Relaxed structures: P63/m PrBr3(10-10) on P63/mmc MoSe2(0001)

2 cells of PrBr3(10-10) on 7 of MoSe2(0001), with [1-213] along [5-4-10]; the film is strained by −1.4% and −4.4% in the plane and +2.9% along its normal. The learned potential PET-MAD placed the film on the substrate, for up to three pairs of terminations. DFT then relaxed up to 6 Å on each side of the interface, with the rest of the substrate held and the rest of the film rigid, and the same atoms of each slab alone.

The interface (36 Br, 28 Mo, 12 Pr and 56 Se atoms), relaxed in r2SCAN+rVV10:
132
Lattice="-1.655 8.5995 0 -6.6199 -5.733 0 0 0 60.48" pbc="T T F"
Se -6.615 -1.911 7.081
Se -3.305 -1.911 7.081
Se -4.96 0.955 7.081
Se -1.65 0.955 7.081
Se -6.615 3.822 7.081
Se -3.305 3.822 7.081
Se -1.65 6.688 7.081
Mo -6.617 -3.823 8.735
Mo -4.962 -0.956 8.735
Mo -1.652 -0.956 8.735
Mo -6.617 1.91 8.735
Mo -3.307 1.91 8.735
Mo -4.962 4.777 8.735
Mo -1.652 4.777 8.735
Se -6.617 -1.912 10.384
Se -3.307 -1.912 10.384
Se -4.962 0.954 10.384
Se -1.653 0.954 10.384
Se -6.617 3.821 10.384
Se -3.308 3.821 10.384
Se -1.653 6.687 10.384
Se -6.62 -3.822 13.669
Se -4.965 -0.955 13.669
Se -1.655 -0.956 13.669
Se -6.62 1.911 13.669
Se -3.31 1.911 13.669
Se -4.965 4.777 13.669
Se -1.655 4.777 13.669
Mo -6.62 -1.911 15.328
Mo -3.31 -1.911 15.328
Mo -4.965 0.956 15.328
Mo -1.655 0.955 15.328
Mo -6.62 3.822 15.328
Mo -3.31 3.822 15.328
Mo -1.655 6.689 15.328
Se -6.62 -3.822 16.988
Se -4.965 -0.955 16.988
Se -1.655 -0.956 16.988
Se -6.62 1.911 16.988
Se -3.31 1.911 16.988
Se -4.965 4.777 16.988
Se -1.655 4.777 16.988
Se -6.62 -1.911 20.232
Se -3.31 -1.911 20.232
Se -4.965 0.956 20.232
Se -1.655 0.955 20.232
Se -6.62 3.822 20.232
Se -3.31 3.822 20.232
Se -1.655 6.689 20.232
Mo -6.62 -3.822 21.891
Mo -4.965 -0.955 21.891
Mo -1.655 -0.956 21.891
Mo -6.62 1.911 21.891
Mo -3.31 1.911 21.891
Mo -4.965 4.777 21.891
Mo -1.655 4.777 21.891
Se -6.62 -1.911 23.55
Se -3.31 -1.911 23.55
Se -4.965 0.956 23.55
Se -1.655 0.955 23.55
Se -6.62 3.822 23.55
Se -3.31 3.822 23.55
Se -1.655 6.689 23.55
Se -6.627 -3.836 26.784
Se -4.968 -0.976 26.789
Se -1.664 -0.973 26.788
Se -6.627 1.889 26.785
Se -3.319 1.897 26.788
Se -4.973 4.759 26.792
Se -1.666 4.759 26.788
Mo -6.628 -1.925 28.442
Mo -4.97 0.932 28.442
Mo -1.664 0.943 28.439
Mo -6.633 3.799 28.441
Mo -3.319 3.802 28.449
Mo -1.662 6.668 28.442
Mo -3.317 -1.93 28.451
Se -6.631 -3.832 30.091
Se -4.972 -0.975 30.107
Se -1.657 -0.962 30.092
Se -6.624 1.883 30.091
Se -3.318 1.891 30.104
Se -4.984 4.749 30.097
Se -1.663 4.762 30.106
Br -7.391 3.338 33.274
Br -4.059 6.18 33.26
Br -5.328 0.953 34.643
Br -2.013 3.813 34.66
Pr -5.045 3.968 35.019
Pr -1.733 6.836 35.019
Br -5.328 -2.381 35.394
Br -2.028 0.477 35.394
Br -7.183 3.093 37.02
Br -3.869 5.956 37.02
Pr -4.181 -0.372 37.375
Pr -0.873 2.497 37.371
Br -7.178 -0.25 37.57
Br -3.872 2.612 37.571
Br -5.022 -2.75 39.104
Br -1.712 0.116 39.104
Br -5.065 0.658 40.278
Br -1.755 3.524 40.278
Br -6.181 -4.756 41.798
Br -2.871 -1.89 41.798
Pr -5.877 -1.76 41.989
Pr -2.567 1.107 41.989
Br -4.537 3.387 42.464
Br -1.227 6.254 42.464
Br -4.727 0.256 43.987
Br -1.417 3.122 43.987
Pr -6.696 2.535 44.467
Pr -3.386 5.401 44.467
Br -4.736 -3.065 44.661
Br -1.426 -0.198 44.661
Br -7.504 0.116 46.177
Br -4.194 2.983 46.177
Br -5.893 -5.076 47.352
Br -2.583 -2.209 47.352
Br -5.364 0.996 48.906
Br -2.054 3.863 48.906
Pr -5.058 3.988 49.09
Pr -1.748 6.854 49.09
Br -5.367 -2.343 49.538
Br -2.057 0.524 49.538
Br -7.211 3.134 51.104
Br -3.901 6 51.104
Pr -4.188 -0.355 51.568
Pr -0.878 2.512 51.568
Br -7.23 -0.192 51.838
Br -3.92 2.675 51.838
Br -5.194 -2.539 53.382
Br -1.884 0.327 53.382

The strained slab of P63/m PrBr3(10-10) alone (36 Br and 12 Pr atoms), relaxed in r2SCAN+rVV10:
48
Lattice="-1.655 8.5995 0 -6.6199 -5.733 0 0 0 33.6" pbc="T T F"
Br -7.341 3.264 6.72
Br -4.032 6.131 6.72
Br -5.323 0.933 8.235
Br -2.013 3.8 8.234
Pr -5.045 3.956 8.531
Pr -1.735 6.823 8.531
Br -5.328 -2.404 8.936
Br -2.018 0.463 8.936
Br -7.179 3.075 10.535
Br -3.869 5.942 10.535
Pr -4.175 -0.391 10.938
Pr -0.865 2.475 10.939
Br -7.174 -0.272 11.129
Br -3.864 2.595 11.129
Br -4.999 -2.788 12.671
Br -1.69 0.079 12.671
Br -5.043 0.62 13.846
Br -1.733 3.487 13.846
Br -6.158 -4.794 15.365
Br -2.848 -1.927 15.365
Pr -5.855 -1.797 15.557
Pr -2.545 1.069 15.557
Br -4.515 3.35 16.031
Br -1.205 6.216 16.031
Br -4.705 0.218 17.555
Br -1.395 3.085 17.555
Pr -6.674 2.497 18.034
Pr -3.364 5.364 18.034
Br -4.714 -3.102 18.228
Br -1.404 -0.236 18.228
Br -7.482 0.079 19.745
Br -4.172 2.945 19.745
Br -7.526 3.487 20.919
Br -4.216 6.353 20.919
Br -5.342 0.959 22.473
Br -2.032 3.825 22.473
Pr -5.036 3.95 22.658
Pr -1.726 6.817 22.658
Br -5.345 -2.38 23.105
Br -2.035 0.486 23.105
Br -7.189 3.097 24.671
Br -3.879 5.963 24.671
Pr -4.166 -0.392 25.136
Pr -0.856 2.474 25.136
Br -7.207 -0.229 25.406
Br -3.898 2.637 25.406
Br -5.172 -2.577 26.95
Br -1.862 0.29 26.95
